Relaxed structures from a DFT study of Cl substituting for Si at the coincidence interface of B20 CoSi(001) with Ti(0001)

They can include metastable forms and reference structures, such as a clean host or a free molecule. Learned potentials proposed many of the starting structures, and made any amorphous part.

A periodic cell (ClCo72Si71Ti60), relaxed in r2SCAN with the first 39 atoms held:
204
Lattice="8.7644 0 0 -4.3822 13.1466 0 -0.5568 0.8516 22.4265" pbc="T T T"
Ti 0.111 4.222 18.52
Ti 4.551 6.603 18.522
Ti 4.428 11.947 18.452
Ti 4.497 1.356 18.684
Ti 0.084 9.249 18.672
Ti 2.911 4.484 18.986
Ti -1.334 6.698 18.956
Ti -2.708 9.281 19.018
Ti 7.466 1.507 19.138
Ti 1.796 1.921 19.108
Ti 3.014 9.566 19.143
Ti 6.134 4.07 19.152
Ti 1.827 7.018 19.178
Ti 1.752 12.111 19.162
Ti -1.797 12.254 19.228
Si -0.18 3.221 20.836
Si 4.22 3.202 20.804
Co 0.727 5.451 20.755
Co 5.112 5.558 20.763
Si 4.209 7.787 20.784
Co 0.681 0.978 20.904
Co 5.21 1.097 20.881
Si -0.12 7.792 20.871
Co 0.829 9.996 20.851
Co 5.079 10.062 20.914
Si 4.046 12.08 20.899
Si -0.081 12.095 21.037
Si 2.914 1.052 21.503
Si -1.48 5.448 21.462
Si 2.891 5.506 21.492
Si -1.456 9.915 21.501
Co 2.01 3.299 21.65
Co -2.36 7.752 21.628
Co 6.377 3.297 21.727
Co 2.012 7.764 21.725
Si 7.277 1.048 21.767
Si 2.903 9.891 21.763
Co -2.349 12.098 21.817
Co 1.991 12.1 21.922
Co 0.371 5.912 0.528
Co 4.76 5.94 0.515
Co 0.409 1.536 0.605
Co 4.745 1.514 0.56
Si 1.252 3.774 0.567
Si 5.62 3.784 0.574
Si 1.241 8.164 0.649
Si 5.653 8.179 0.616
Co 0.366 10.271 0.668
Co 4.769 10.342 0.683
Si -3.121 12.53 0.713
Si 1.225 12.548 0.732
Si 2.621 1.581 1.422
Co 3.493 3.719 1.445
Si 2.62 5.947 1.397
Si -1.772 5.952 1.356
Si 6.992 1.59 1.456
Co -0.887 3.718 1.463
Co -0.897 8.097 1.493
Co 3.502 8.098 1.516
Si -1.762 10.335 1.489
Si 2.623 10.34 1.547
Co -0.893 12.498 1.555
Co 3.494 12.501 1.585
Co 1.293 4.63 2.737
Co 5.671 4.638 2.73
Co 1.297 0.28 2.825
Co 5.672 0.28 2.827
Si 0.418 2.409 2.827
Si 4.794 2.409 2.822
Si 0.415 6.764 2.79
Si 4.812 6.769 2.797
Co 1.287 9.008 2.803
Co 5.674 9.015 2.795
Si 0.418 11.172 2.879
Si 4.814 11.178 2.889
Si -0.959 4.584 3.607
Si 3.433 4.58 3.605
Si -0.948 8.968 3.644
Si 3.429 0.219 3.682
Si 7.81 0.222 3.699
Co 2.564 2.449 3.695
Co 6.94 2.453 3.703
Co -1.825 6.818 3.662
Co 2.556 6.818 3.66
Si 3.441 8.968 3.66
Co -1.815 11.223 3.73
Co 2.56 11.224 3.742
Co 0.357 5.894 4.926
Co 4.754 5.896 4.935
Co 0.364 1.536 4.997
Co 4.752 1.533 4.995
Si 1.222 3.757 4.999
Si 5.617 3.763 5.015
Si 1.238 8.143 5
Si 5.625 8.145 5.006
Co 0.365 10.299 4.997
Co 4.754 10.302 5.003
Si -3.141 12.54 5.073
Si 1.239 12.541 5.072
Si -1.782 5.947 5.807
Si 2.607 5.937 5.778
Si 2.603 1.573 5.864
Si 6.983 1.579 5.875
Co -0.917 3.712 5.9
Co 3.482 3.697 5.869
Co -0.91 8.112 5.853
Co 3.477 8.099 5.854
Si 2.621 10.348 5.86
Si -1.768 10.356 5.867
Co -0.903 12.493 5.936
Co 3.48 12.486 5.943
Co 1.288 4.628 7.109
Si 0.394 6.767 7.13
Co 1.296 9.023 7.129
Co 5.66 9.025 7.137
Co 5.66 4.632 7.16
Si 4.793 6.768 7.172
Co -3.085 13.405 7.218
Co 1.3 13.401 7.225
Si 0.406 2.403 7.256
Si 4.799 2.396 7.271
Si 0.421 11.169 7.256
Si 4.804 11.17 7.303
Si 3.404 4.577 7.99
Co -1.828 6.827 7.999
Co 2.537 6.804 7.958
Si -0.963 8.939 8.014
Si 3.442 8.956 8.013
Co 2.573 2.434 8.098
Co 6.937 2.443 8.136
Si -1.036 4.61 8.082
Co -1.825 11.199 8.138
Co 2.572 11.17 8.127
Si -0.951 13.338 8.107
Si 3.431 13.326 8.104
Co 0.35 5.889 9.203
Co 4.659 5.863 9.262
Si 1.245 8.094 9.306
Si 5.609 8.065 9.328
Co 0.371 10.221 9.337
Co 0.365 1.504 9.401
Co 4.755 1.505 9.44
Si 1.232 3.798 9.401
Co 4.778 10.215 9.453
Si 1.246 12.451 9.543
Si 5.675 3.807 9.559
Si -3.113 12.49 9.649
Co 3.443 7.952 10.149
Co 3.418 3.823 10.248
Si 2.435 5.918 10.163
Co -0.8 8.013 10.198
Si 2.577 1.567 10.268
Si 6.958 1.57 10.294
Co -0.82 3.669 10.301
Si -1.742 10.153 10.256
Si 2.567 10.178 10.295
Co 3.464 12.377 10.33
Co -0.899 12.484 10.342
Ti 0.131 5.646 11.688
Cl -1.922 6.889 11.703
Ti 5.324 5.136 11.756
Ti 1.503 8.324 11.896
Ti 0.294 10.859 11.923
Ti 0.083 0.598 11.976
Ti 4.559 2.608 11.997
Ti 1.433 3.151 11.992
Ti 4.576 8.399 12.053
Ti -3.02 11.207 12.149
Ti 1.327 13.337 12.068
Ti 7.375 3.185 12.486
Ti -1.389 13.581 12.543
Ti 2.984 5.934 12.594
Ti 3.066 11.169 12.612
Ti -1.281 8.912 12.677
Ti -1.504 6.396 14.134
Ti 7.287 1.12 14.303
Ti 1.251 1.602 14.342
Ti 3 3.733 14.271
Ti 5.599 4.169 14.344
Ti 1.164 6.855 14.296
Ti 2.933 8.965 14.282
Ti -3.211 9.543 14.403
Ti -1.39 11.597 14.385
Ti 1.229 12.084 14.446
Ti 0.275 4.268 14.535
Ti 4.642 1.551 14.723
Ti 4.657 6.859 14.672
Ti -4.097 12.178 14.721
Ti 0.358 9.521 14.782
Ti 2.831 5.691 16.37
Ti -1.576 8.264 16.421
Ti 7.23 3.032 16.457
Ti 2.781 10.905 16.471
Ti -1.569 13.563 16.562
Ti 1.869 3.118 16.688
Ti 6.284 5.625 16.679
Ti 0.195 6.174 16.707
Ti 0.198 0.938 16.797
Ti 4.517 3.511 16.84
Ti 1.88 8.321 16.765
Ti 4.507 8.768 16.816
Ti -2.501 10.925 16.804
Ti 1.92 13.583 16.792
Ti 0.128 11.441 16.926

A periodic cell (ClCo72Si71Ti60), relaxed in r2SCAN with the first 39 atoms held:
204
Lattice="8.7644 0 0 -4.3822 13.1466 0 -0.5568 0.8516 22.4265" pbc="T T T"
Ti 0.111 4.222 18.52
Ti 4.551 6.603 18.522
Ti 4.428 11.947 18.452
Ti 4.497 1.356 18.684
Ti 0.084 9.249 18.672
Ti 2.911 4.484 18.986
Ti -1.334 6.698 18.956
Ti -2.708 9.281 19.018
Ti 7.466 1.507 19.138
Ti 1.796 1.921 19.108
Ti 3.014 9.566 19.143
Ti 6.134 4.07 19.152
Ti 1.827 7.018 19.178
Ti 1.752 12.111 19.162
Ti -1.797 12.254 19.228
Si -0.18 3.221 20.836
Si 4.22 3.202 20.804
Co 0.727 5.451 20.755
Co 5.112 5.558 20.763
Si 4.209 7.787 20.784
Co 0.681 0.978 20.904
Co 5.21 1.097 20.881
Si -0.12 7.792 20.871
Co 0.829 9.996 20.851
Co 5.079 10.062 20.914
Si 4.046 12.08 20.899
Si -0.081 12.095 21.037
Si 2.914 1.052 21.503
Si -1.48 5.448 21.462
Si 2.891 5.506 21.492
Si -1.456 9.915 21.501
Co 2.01 3.299 21.65
Co -2.36 7.752 21.628
Co 6.377 3.297 21.727
Co 2.012 7.764 21.725
Si 7.277 1.048 21.767
Si 2.903 9.891 21.763
Co -2.349 12.098 21.817
Co 1.991 12.1 21.922
Co 0.375 5.916 0.526
Co 4.763 5.945 0.512
Co 0.412 1.538 0.601
Co 4.748 1.515 0.556
Si 1.256 3.778 0.563
Si 5.623 3.788 0.569
Si 1.246 8.168 0.648
Si 5.656 8.183 0.616
Co 0.369 10.273 0.667
Co 4.771 10.344 0.681
Si -3.118 12.531 0.711
Si 1.228 12.55 0.729
Si 2.625 1.584 1.417
Co 3.499 3.725 1.44
Si -1.767 5.959 1.352
Si 2.627 5.954 1.394
Si 6.996 1.592 1.451
Co -0.881 3.723 1.455
Co -0.892 8.103 1.49
Co 3.507 8.104 1.516
Si -1.759 10.339 1.488
Si 2.627 10.344 1.546
Co -0.89 12.5 1.551
Co 3.497 12.503 1.581
Co 1.303 4.638 2.728
Co 5.678 4.646 2.721
Co 1.303 0.283 2.819
Co 5.677 0.282 2.822
Si 0.427 2.414 2.816
Si 4.801 2.414 2.809
Si 0.426 6.775 2.784
Si 4.821 6.779 2.795
Co 1.295 9.014 2.802
Co 5.679 9.021 2.794
Si 0.423 11.176 2.877
Si 4.818 11.182 2.888
Si -0.947 4.596 3.59
Si 3.446 4.594 3.597
Si -0.942 8.976 3.642
Si 3.435 0.223 3.676
Si 7.814 0.224 3.691
Co 2.576 2.454 3.68
Co 6.946 2.457 3.684
Co -1.815 6.83 3.652
Co 2.569 6.83 3.658
Si 3.45 8.975 3.662
Co -1.811 11.228 3.727
Co 2.565 11.227 3.743
Co 0.377 5.91 4.915
Co 4.765 5.915 4.935
Co 0.376 1.542 4.979
Co 4.76 1.541 4.981
Si 1.246 3.77 4.973
Si 5.624 3.774 4.988
Si 1.258 8.162 5.001
Si 5.633 8.157 5.013
Co 0.368 10.303 4.996
Co 4.753 10.311 5.002
Si -3.136 12.544 5.067
Si 1.243 12.545 5.068
Si 2.615 1.581 5.849
Co -0.896 3.708 5.84
Si -1.768 5.96 5.781
Si 2.638 5.956 5.78
Si 6.989 1.584 5.855
Co 3.496 3.709 5.851
Co -0.901 8.133 5.857
Co 3.496 8.112 5.872
Si -1.766 10.368 5.87
Si 2.634 10.362 5.873
Co -0.899 12.502 5.927
Co 3.487 12.501 5.935
Co 1.314 4.63 7.084
Co 5.682 4.634 7.112
Si 0.444 6.8 7.095
Co -3.083 9.047 7.132
Co 1.319 9.046 7.131
Si 0.422 2.402 7.215
Si 4.837 6.832 7.235
Co -3.083 13.418 7.205
Co 1.298 13.418 7.208
Si 4.809 2.405 7.251
Si 0.408 11.174 7.257
Si 4.794 11.179 7.31
Si -0.967 4.58 7.94
Si 3.454 4.588 7.972
Co -1.797 6.847 7.95
Co 2.593 6.785 7.973
Co 2.591 2.449 8.076
Co 6.94 2.478 8.121
Si -1 8.948 8.054
Si 3.509 8.964 8.07
Co -1.84 11.21 8.138
Co 2.551 11.215 8.125
Si -0.952 13.348 8.094
Si 3.427 13.36 8.091
Co 0.362 5.893 9.135
Si 1.231 3.785 9.343
Co 4.763 5.834 9.277
Si 1.287 8.154 9.256
Co 4.732 1.522 9.434
Co 0.354 1.567 9.384
Co 0.346 10.256 9.353
Co 4.688 10.366 9.477
Si 1.22 12.481 9.541
Si 5.646 3.752 9.58
Si -3.137 12.553 9.599
Si -1.702 6.011 9.975
Si 2.35 5.885 10.136
Co 3.318 7.977 10.14
Co 3.42 3.85 10.226
Co -0.668 8.014 10.244
Si -1.88 10.036 10.195
Si 2.565 1.598 10.275
Si 6.937 1.615 10.288
Co -0.838 3.773 10.292
Si 2.497 10.284 10.312
Co -0.924 12.484 10.332
Co 3.438 12.473 10.303
Cl 4.968 7.215 11.385
Ti 0.079 0.703 11.925
Ti 5.749 5.118 11.9
Ti 0.019 5.735 11.896
Ti 1.359 8.367 11.882
Ti 4.567 2.681 12.007
Ti 1.478 3.312 11.952
Ti -0.007 10.807 11.952
Ti 4.158 9.158 12.087
Ti -3.011 11.372 12.087
Ti 1.292 13.362 12.062
Ti -1.572 8.381 12.401
Ti 7.431 3.093 12.54
Ti 3.087 5.963 12.5
Ti -1.387 13.58 12.534
Ti 2.9 11.283 12.71
Ti 7.273 1.059 14.341
Ti 1.26 1.592 14.322
Ti 3.003 3.772 14.265
Ti -1.446 6.298 14.259
Ti 1.199 6.812 14.271
Ti 5.616 4.131 14.385
Ti 2.824 9.029 14.381
Ti -3.172 9.553 14.38
Ti -1.435 11.652 14.418
Ti 1.125 12.062 14.464
Ti 0.301 4.218 14.582
Ti 4.722 6.918 14.636
Ti 0.171 9.442 14.61
Ti 4.609 1.558 14.718
Ti -4.105 12.145 14.72
Ti 2.872 5.723 16.365
Ti -1.598 8.253 16.449
Ti 7.232 3.021 16.469
Ti 2.761 10.931 16.492
Ti -1.57 13.562 16.583
Ti 1.883 3.118 16.683
Ti 6.273 5.617 16.704
Ti 0.218 6.163 16.722
Ti 0.194 0.933 16.786
Ti 1.824 8.345 16.757
Ti 4.471 8.764 16.807
Ti -2.538 10.916 16.793
Ti 1.897 13.573 16.802
Ti 4.517 3.5 16.851
Ti 0.098 11.403 16.915

A periodic cell (ClCo72Si71Ti60), relaxed in r2SCAN with the first 39 atoms held:
204
Lattice="8.7644 0 0 -4.3822 13.1466 0 -0.5568 0.8516 22.4265" pbc="T T T"
Ti 0.111 4.222 18.52
Ti 4.551 6.603 18.522
Ti 4.428 11.947 18.452
Ti 4.497 1.356 18.684
Ti 0.084 9.249 18.672
Ti 2.911 4.484 18.986
Ti -1.334 6.698 18.956
Ti -2.708 9.281 19.018
Ti 7.466 1.507 19.138
Ti 1.796 1.921 19.108
Ti 3.014 9.566 19.143
Ti 6.134 4.07 19.152
Ti 1.827 7.018 19.178
Ti 1.752 12.111 19.162
Ti -1.797 12.254 19.228
Si -0.18 3.221 20.836
Si 4.22 3.202 20.804
Co 0.727 5.451 20.755
Co 5.112 5.558 20.763
Si 4.209 7.787 20.784
Co 0.681 0.978 20.904
Co 5.21 1.097 20.881
Si -0.12 7.792 20.871
Co 0.829 9.996 20.851
Co 5.079 10.062 20.914
Si 4.046 12.08 20.899
Si -0.081 12.095 21.037
Si 2.914 1.052 21.503
Si -1.48 5.448 21.462
Si 2.891 5.506 21.492
Si -1.456 9.915 21.501
Co 2.01 3.299 21.65
Co -2.36 7.752 21.628
Co 6.377 3.297 21.727
Co 2.012 7.764 21.725
Si 7.277 1.048 21.767
Si 2.903 9.891 21.763
Co -2.349 12.098 21.817
Co 1.991 12.1 21.922
Co 0.368 5.925 0.532
Co 4.756 5.952 0.518
Co 4.742 1.526 0.56
Co 0.405 1.55 0.606
Si 1.251 3.788 0.569
Si 5.619 3.797 0.575
Si 1.239 8.174 0.649
Si 5.65 8.19 0.618
Co 0.362 10.282 0.668
Co 4.765 10.352 0.683
Si -3.122 12.542 0.711
Si 1.224 12.56 0.728
Si 2.619 1.604 1.422
Co 3.49 3.743 1.448
Si -1.775 5.972 1.359
Si 2.618 5.967 1.402
Si 6.99 1.611 1.456
Co -0.89 3.741 1.465
Co -0.901 8.115 1.495
Co 3.497 8.116 1.521
Si -1.766 10.353 1.49
Si 2.62 10.357 1.549
Co -0.897 12.52 1.551
Co 3.49 12.521 1.583
Co 1.289 4.663 2.741
Co 5.665 4.669 2.732
Co 1.292 0.312 2.818
Co 5.665 0.311 2.819
Si 0.417 2.443 2.827
Si 4.791 2.442 2.819
Si 0.412 6.793 2.797
Si 4.806 6.797 2.805
Co 1.282 9.032 2.804
Co 5.664 9.039 2.796
Si 0.412 11.2 2.872
Si 4.806 11.204 2.886
Si -0.96 4.625 3.608
Si 3.429 4.622 3.613
Si -0.956 9 3.642
Si 3.424 0.26 3.675
Si 7.806 0.264 3.69
Co 2.561 2.494 3.694
Co 6.934 2.496 3.696
Co -1.833 6.852 3.667
Co 2.554 6.854 3.675
Si 3.433 9 3.669
Co -1.827 11.26 3.721
Co 2.552 11.261 3.736
Co 0.356 5.94 4.943
Co 0.362 1.588 4.994
Co 4.742 1.586 4.991
Si 1.231 3.811 5.011
Si 5.608 3.809 5.018
Co 4.741 5.942 4.954
Si 1.233 8.189 5.005
Si 5.608 8.186 5.015
Co 0.349 10.342 4.986
Co 4.741 10.343 5.002
Si -3.148 12.59 5.064
Si 1.229 12.589 5.059
Si -1.793 5.994 5.809
Si 2.603 5.999 5.812
Si 2.601 1.633 5.865
Si 6.979 1.637 5.866
Co -0.917 3.763 5.885
Co 3.475 3.761 5.889
Co -0.922 8.149 5.851
Co 3.467 8.162 5.893
Si -1.784 10.407 5.853
Si 2.609 10.41 5.862
Co -0.915 12.553 5.915
Co 3.473 12.556 5.923
Co 1.277 4.692 7.144
Co 1.266 9.094 7.119
Co 5.643 9.084 7.145
Co 1.287 0.327 7.204
Co 5.678 0.323 7.195
Si 0.407 2.464 7.25
Co 5.649 4.687 7.165
Si 0.4 6.835 7.156
Si 4.774 6.831 7.205
Si 0.415 11.249 7.243
Si 4.787 2.447 7.277
Si 4.778 11.24 7.278
Si -0.995 4.647 8.014
Si 3.425 4.646 8.025
Co -1.849 6.899 8.015
Co 2.554 6.856 8.012
Si -0.995 9.03 7.971
Co 2.563 2.51 8.11
Co 6.918 2.519 8.138
Si 3.382 9.091 8.077
Co -1.848 11.295 8.084
Co 2.553 11.282 8.076
Si -0.951 13.4 8.086
Si 3.417 13.402 8.096
Co 0.297 5.986 9.264
Si 1.215 8.239 9.261
Co 0.277 10.291 9.288
Co 4.74 1.513 9.441
Co 0.357 1.603 9.399
Si 1.201 3.861 9.446
Co 4.73 5.961 9.365
Si 5.608 8.212 9.383
Co 4.8 10.365 9.389
Si 5.597 3.792 9.578
Si 1.276 12.388 9.627
Si -3.124 12.567 9.618
Co 3.398 8.027 10.138
Si 2.41 5.968 10.175
Si -1.827 6.092 10.191
Co -0.886 8.12 10.23
Si -1.8 10.235 10.203
Si 2.576 1.601 10.271
Si 6.928 1.626 10.285
Co -0.913 3.804 10.307
Co 3.403 3.887 10.258
Co -0.908 12.503 10.329
Co 3.477 12.477 10.337
Cl 2.926 9.412 11.687
Ti 1.238 7.867 11.789
Ti 0.13 0.705 11.882
Ti 4.989 7.78 11.93
Ti 0.089 10.803 11.946
Ti 4.506 2.633 12.017
Ti 1.436 3.111 12.037
Ti 5.493 5.068 11.967
Ti 0.111 5.463 11.96
Ti -3.017 11.246 12.134
Ti 1.275 13.404 12.077
Ti 7.364 3.101 12.533
Ti -1.324 8.566 12.514
Ti -1.397 13.534 12.535
Ti 2.985 5.723 12.596
Ti 3.074 11.558 12.555
Ti 2.959 8.953 14.122
Ti -1.493 6.297 14.165
Ti 7.296 1.025 14.314
Ti 2.985 3.664 14.322
Ti 1.2 6.799 14.327
Ti -3.14 9.449 14.332
Ti 1.264 1.519 14.367
Ti 5.617 4.083 14.435
Ti -1.381 11.558 14.382
Ti 1.211 12.034 14.424
Ti 0.273 4.189 14.611
Ti 4.678 6.808 14.607
Ti 4.63 1.493 14.748
Ti 0.303 9.441 14.689
Ti -4.047 12.083 14.753
Ti 2.857 5.667 16.384
Ti -1.562 8.236 16.421
Ti 7.232 2.981 16.491
Ti 2.789 10.876 16.452
Ti -1.565 13.518 16.585
Ti 1.875 3.079 16.706
Ti 6.292 5.605 16.69
Ti 0.22 6.161 16.734
Ti 1.887 8.319 16.716
Ti 4.506 8.744 16.749
Ti 0.2 0.894 16.795
Ti -2.498 10.878 16.794
Ti 1.916 13.534 16.799
Ti 4.522 3.478 16.868
Ti 0.138 11.392 16.908

A periodic cell (ClCo72Si71Ti60), relaxed in r2SCAN with the first 39 atoms held:
204
Lattice="8.7644 0 0 -4.3822 13.1466 0 -0.5568 0.8516 22.4265" pbc="T T T"
Ti 0.111 4.222 18.52
Ti 4.551 6.603 18.522
Ti 4.428 11.947 18.452
Ti 4.497 1.356 18.684
Ti 0.084 9.249 18.672
Ti 2.911 4.484 18.986
Ti -1.334 6.698 18.956
Ti -2.708 9.281 19.018
Ti 7.466 1.507 19.138
Ti 1.796 1.921 19.108
Ti 3.014 9.566 19.143
Ti 6.134 4.07 19.152
Ti 1.827 7.018 19.178
Ti 1.752 12.111 19.162
Ti -1.797 12.254 19.228
Si -0.18 3.221 20.836
Si 4.22 3.202 20.804
Co 0.727 5.451 20.755
Co 5.112 5.558 20.763
Si 4.209 7.787 20.784
Co 0.681 0.978 20.904
Co 5.21 1.097 20.881
Si -0.12 7.792 20.871
Co 0.829 9.996 20.851
Co 5.079 10.062 20.914
Si 4.046 12.08 20.899
Si -0.081 12.095 21.037
Si 2.914 1.052 21.503
Si -1.48 5.448 21.462
Si 2.891 5.506 21.492
Si -1.456 9.915 21.501
Co 2.01 3.299 21.65
Co -2.36 7.752 21.628
Co 6.377 3.297 21.727
Co 2.012 7.764 21.725
Si 7.277 1.048 21.767
Si 2.903 9.891 21.763
Co -2.349 12.098 21.817
Co 1.991 12.1 21.922
Co 0.364 5.918 0.529
Co 4.753 5.946 0.515
Co 0.401 1.541 0.604
Co 4.738 1.517 0.559
Si 1.246 3.778 0.564
Si 5.613 3.788 0.57
Si 1.234 8.168 0.647
Si 5.646 8.183 0.616
Co 0.357 10.276 0.668
Co 4.76 10.346 0.683
Si -3.128 12.533 0.712
Si 1.218 12.551 0.73
Si 2.612 1.587 1.421
Co 3.485 3.727 1.442
Si -1.781 5.96 1.355
Si 2.612 5.955 1.397
Si 6.983 1.595 1.455
Co -0.896 3.726 1.458
Co -0.907 8.105 1.492
Co 3.491 8.107 1.516
Si -1.773 10.342 1.49
Si 2.612 10.346 1.548
Co -0.904 12.506 1.552
Co 3.483 12.507 1.583
Co 1.28 4.642 2.732
Co 5.656 4.65 2.725
Co 1.281 0.289 2.822
Co 5.656 0.289 2.823
Si 0.405 2.418 2.823
Si 4.78 2.418 2.816
Si 0.402 6.775 2.787
Si 4.798 6.781 2.797
Co 1.27 9.018 2.801
Co 5.655 9.025 2.794
Si 0.4 11.182 2.879
Si 4.795 11.187 2.89
Si -0.974 4.598 3.595
Si 3.419 4.595 3.601
Si -0.968 8.982 3.642
Si 3.411 0.233 3.679
Si 7.791 0.232 3.695
Co 2.551 2.462 3.688
Co 6.923 2.464 3.693
Co -1.843 6.835 3.658
Co 2.541 6.832 3.661
Si 3.422 8.98 3.66
Co -1.837 11.236 3.728
Co 2.538 11.236 3.743
Co 0.34 5.911 4.923
Co 4.731 5.914 4.937
Co 0.344 1.55 4.992
Co 4.732 1.553 4.992
Si 1.213 3.772 4.988
Si 5.593 3.778 5.003
Si 1.216 8.162 4.996
Si 5.599 8.164 5.012
Co 0.334 10.313 4.999
Co 4.721 10.316 5.006
Si -3.168 12.554 5.073
Si 1.213 12.557 5.072
Si -1.808 5.963 5.787
Si 2.588 5.953 5.78
Si 2.584 1.595 5.863
Si 6.96 1.593 5.867
Co -0.932 3.72 5.857
Co 3.46 3.72 5.869
Co -0.94 8.134 5.853
Co 3.453 8.116 5.858
Si -1.812 10.382 5.863
Si 2.586 10.368 5.867
Co -0.929 12.53 5.924
Co 3.449 12.504 5.942
Co 1.262 4.642 7.105
Co 5.632 4.651 7.141
Si 0.381 6.796 7.112
Co 1.254 9.044 7.129
Co 1.259 0.286 7.211
Co 5.653 0.285 7.221
Si 0.383 2.412 7.243
Si 4.756 6.796 7.191
Co 5.613 9.047 7.162
Si 4.773 2.418 7.268
Si 0.368 11.202 7.259
Si 4.754 11.189 7.319
Si -1.012 4.592 7.958
Si 3.402 4.603 8.002
Co 2.526 6.799 7.971
Co -1.868 6.862 7.983
Si -1.029 9.015 7.982
Si 3.388 8.974 8.011
Co 2.548 2.462 8.099
Co 6.905 2.485 8.136
Co 2.49 11.22 8.13
Co -1.859 11.251 8.059
Si -0.986 13.364 8.121
Si 3.398 13.36 8.103
Co 0.287 5.908 9.182
Co 4.695 5.913 9.327
Si 1.21 8.11 9.29
Co 0.333 1.549 9.415
Co 4.736 1.552 9.442
Si 1.19 3.806 9.385
Co 4.61 10.229 9.434
Co 0.306 10.251 9.361
Si 5.587 8.143 9.451
Si 5.587 3.779 9.607
Si -3.139 12.487 9.582
Si 1.196 12.5 9.581
Si -1.823 5.962 10.06
Si 2.351 5.932 10.173
Co -0.869 7.955 10.159
Co 3.371 7.957 10.155
Si 2.54 1.607 10.292
Si 6.955 1.614 10.3
Co -0.903 3.785 10.282
Co 3.368 3.866 10.253
Si 2.481 10.191 10.294
Co 3.429 12.404 10.316
Co -0.933 12.632 10.403
Cl -1.239 9.954 10.883
Ti 0.151 0.571 11.949
Ti 0.029 5.715 11.927
Ti 1.478 8.254 11.896
Ti 4.538 2.695 12.008
Ti 1.408 3.218 11.996
Ti 5.507 5.302 11.973
Ti -2.906 11.148 12.003
Ti 4.534 8.329 12.065
Ti 0.452 10.893 12.132
Ti 1.406 13.413 12.121
Ti 7.388 3.193 12.489
Ti 2.977 5.881 12.567
Ti -1.293 8.394 12.617
Ti 3.169 11.155 12.57
Ti -1.34 13.589 12.573
Ti 7.367 1.138 14.316
Ti 1.313 1.603 14.348
Ti 3.013 3.734 14.282
Ti -1.489 6.284 14.254
Ti 1.16 6.84 14.317
Ti 2.923 8.982 14.268
Ti -3.145 9.491 14.323
Ti 5.618 4.127 14.386
Ti -1.353 11.598 14.39
Ti 1.309 12.075 14.47
Ti 0.308 4.228 14.599
Ti 4.677 6.84 14.594
Ti -4.033 12.16 14.641
Ti 4.683 1.542 14.71
Ti 0.301 9.491 14.708
Ti 2.856 5.694 16.371
Ti -1.553 8.262 16.43
Ti 7.247 3.027 16.49
Ti 2.838 10.9 16.466
Ti -1.534 13.544 16.553
Ti 1.889 3.105 16.7
Ti 6.282 5.622 16.708
Ti 0.227 6.174 16.748
Ti 1.886 8.336 16.75
Ti 0.219 0.914 16.778
Ti 4.522 8.744 16.785
Ti -2.498 10.913 16.772
Ti 1.936 13.572 16.797
Ti 4.526 3.495 16.854
Ti 0.15 11.413 16.915
